Relaxed surfaces of HfSc2Ge3 (Cmcm)

Miller indices refer to the conventional cell with roughly a = 3.9 Å, b = 10.1 Å, c = 11.4 Å. A slab's termination, or an adsorbate's site, needn't be the most stable one. Unless it was free, the lattice is the bulk crystal's, which may come from another functional.

A (010) slab (18 Ge, 6 Hf and 12 Sc atoms), relaxed in r2SCAN:
36
Lattice="3.897 0 0 0 11.4441 0 0 0 27.8346" pbc="T T F"
Sc 0 6.651 7.587
Sc 0 10.515 7.587
Ge 1.948 0.96 7.715
Ge 1.948 4.762 7.715
Hf 0 2.861 7.777
Ge 1.948 8.583 7.806
Ge 1.948 6.689 9.784
Ge 1.948 10.477 9.784
Ge 1.948 2.861 9.895
Hf 0 8.583 10.208
Sc 0 0.948 10.266
Sc 0 4.774 10.266
Sc 1.948 6.671 12.517
Sc 1.948 10.495 12.517
Hf 1.948 2.861 12.6
Ge 0 8.583 12.948
Ge 0 0.957 13.009
Ge 0 4.765 13.009
Ge 0 6.679 14.825
Ge 0 10.487 14.825
Ge 0 2.861 14.887
Hf 1.948 8.583 15.235
Sc 1.948 0.949 15.317
Sc 1.948 4.773 15.317
Hf 0 2.861 17.627
Sc 0 6.67 17.568
Sc 0 10.496 17.568
Ge 1.948 8.583 17.939
Ge 1.948 0.967 18.051
Ge 1.948 4.755 18.051
Ge 1.948 2.861 20.029
Ge 1.948 6.682 20.119
Hf 0 8.583 20.057
Ge 1.948 10.484 20.119
Sc 0 0.929 20.247
Sc 0 4.793 20.247

A (001) slab (6 Ge, 2 Hf and 4 Sc atoms), relaxed in r2SCAN:
12
Lattice="3.897 0 0 1.9485 5.0299 0 0 0 24.5321" pbc="T T F"
Ge 1.948 0.533 7.407
Sc 1.948 3.474 7.572
Hf 3.897 1.22 9.368
Ge 3.897 3.974 9.39
Ge 1.948 0.873 11.3
Sc 1.948 3.593 11.335
Sc 3.897 1.437 13.197
Ge 3.897 4.157 13.232
Ge 1.948 1.056 15.143
Hf 1.948 3.81 15.164
Sc 3.897 1.556 16.96
Ge 3.897 4.497 17.125

A (113) slab (24 Ge, 8 Hf and 16 Sc atoms), relaxed in r2SCAN:
48
Lattice="5.3941 0 0 -1.1711 15.8054 0 0 0 23.7307" pbc="T T F"
Ge -0.01 1.886 7.392
Ge 1.461 7.146 7.402
Ge 2.834 12.498 7.374
Sc 1.2 4.46 7.726
Sc 2.622 9.736 7.731
Ge 1.232 14.37 7.935
Hf 3.981 15.022 7.851
Ge -0.116 9.051 8.004
Ge 3.839 3.831 8.053
Sc 2.62 1.338 8.247
Sc 0.04 11.897 8.217
Hf 4.066 6.593 8.313
Sc -0.127 1.96 10.235
Ge 0.126 4.72 10.189
Sc 1.294 7.242 10.222
Ge 1.528 10.012 10.17
Hf 2.673 12.521 10.197
Ge 2.925 15.266 10.248
Hf 2.727 4.043 10.822
Sc 4.102 9.325 10.788
Sc 0.119 14.585 10.766
Ge -0.167 11.852 10.941
Ge 2.417 1.324 10.987
Ge 3.823 6.576 10.986
Ge 0.164 7.491 12.745
Ge 1.57 12.742 12.743
Ge 4.154 2.214 12.79
Sc -0.116 4.742 12.942
Hf 1.26 10.023 12.909
Sc 2.697 15.286 12.965
Hf 1.313 1.545 13.533
Sc 2.693 6.825 13.509
Ge 3.861 9.346 13.542
Sc 4.113 12.106 13.496
Ge -0.11 14.605 13.483
Ge 2.458 4.054 13.56
Hf -0.08 7.473 15.418
Sc 3.947 2.169 15.514
Sc 1.366 12.728 15.484
Ge 4.103 5.015 15.727
Ge 0.148 10.235 15.677
Ge 1.583 15.501 15.796
Hf 4.229 14.849 15.879
Sc 1.365 4.33 16
Sc 2.786 9.606 16.005
Ge 2.526 6.92 16.328
Ge 3.997 12.18 16.338
Ge 1.153 1.568 16.357

A (103) slab (48 Ge, 16 Hf and 32 Sc atoms), relaxed in r2SCAN:
96
Lattice="10.0598 0 0 0 16.3598 0 0 0 24.5467" pbc="T T F"
Ge 4.211 2.129 7.439
Ge 0.859 4.943 7.429
Ge 0.819 10.309 7.439
Ge 4.171 13.123 7.429
Ge 4.159 7.669 7.455
Ge 0.871 15.849 7.455
Sc 1.472 2.123 7.66
Sc 3.589 4.846 7.688
Sc 3.558 10.303 7.66
Sc 1.441 13.026 7.688
Hf 1.453 7.579 7.805
Hf 3.576 15.759 7.805
Ge 6.028 0.745 8.471
Ge 5.948 6.225 8.523
Ge 9.062 8.925 8.471
Ge 9.142 14.405 8.523
Ge 9.171 3.47 8.577
Ge 5.919 11.65 8.577
Hf 8.759 0.749 8.914
Sc 6.426 3.454 8.868
Sc 8.717 6.207 8.856
Hf 6.331 8.929 8.914
Sc 8.664 11.634 8.868
Sc 6.373 14.387 8.856
Hf 3.683 2.174 10.236
Sc 1.418 4.916 10.246
Hf 1.347 10.354 10.236
Sc 3.612 13.096 10.246
Ge 0.946 2.195 10.317
Ge 4.138 4.897 10.323
Sc 3.64 7.625 10.263
Ge 4.084 10.375 10.317
Ge 0.892 13.077 10.323
Sc 1.39 15.805 10.263
Ge 0.928 7.641 10.385
Ge 4.102 15.821 10.385
Sc 6.423 0.863 11.449
Sc 8.667 9.043 11.449
Hf 8.742 3.589 11.504
Sc 6.423 6.318 11.488
Hf 6.347 11.768 11.504
Sc 8.667 14.498 11.488
Ge 9.143 0.848 11.574
Ge 5.993 3.57 11.551
Ge 9.144 6.288 11.571
Ge 5.946 9.028 11.574
Ge 9.097 11.75 11.551
Ge 5.946 14.467 11.571
Ge 4.114 2.241 12.976
Hf 3.713 4.94 13.043
Ge 0.963 4.959 12.995
Ge 4.113 7.681 12.973
Ge 0.916 10.421 12.976
Hf 1.317 13.12 13.043
Ge 4.067 13.139 12.995
Ge 0.917 15.861 12.973
Sc 1.393 2.211 13.059
Sc 1.393 7.665 13.098
Sc 3.637 10.391 13.059
Sc 3.637 15.845 13.098
Ge 5.958 0.888 14.162
Ge 9.168 3.632 14.224
Ge 5.976 6.334 14.229
Ge 9.132 9.068 14.162
Ge 5.922 11.812 14.224
Ge 9.114 14.514 14.229
Sc 8.67 0.904 14.283
Sc 6.448 3.613 14.3
Hf 8.713 6.355 14.31
Sc 6.42 9.084 14.283
Sc 8.642 11.793 14.3
Hf 6.377 14.535 14.31
Hf 3.729 7.78 15.633
Hf 1.301 15.96 15.633
Sc 3.687 2.322 15.691
Sc 1.396 5.075 15.678
Sc 1.343 10.502 15.691
Sc 3.634 13.255 15.678
Ge 0.918 2.304 16.023
Ge 4.141 5.059 15.97
Ge 4.112 10.484 16.023
Ge 0.889 13.239 15.97
Ge 0.998 7.784 16.076
Ge 4.032 15.964 16.076
Hf 6.483 0.95 16.742
Hf 8.606 9.13 16.742
Sc 8.619 3.682 16.859
Sc 6.501 6.406 16.887
Sc 6.471 11.862 16.859
Sc 8.588 14.586 16.887
Ge 9.189 0.86 17.092
Ge 5.889 3.586 17.117
Ge 9.24 6.4 17.108
Ge 5.901 9.04 17.092
Ge 9.201 11.765 17.117
Ge 5.849 14.58 17.108
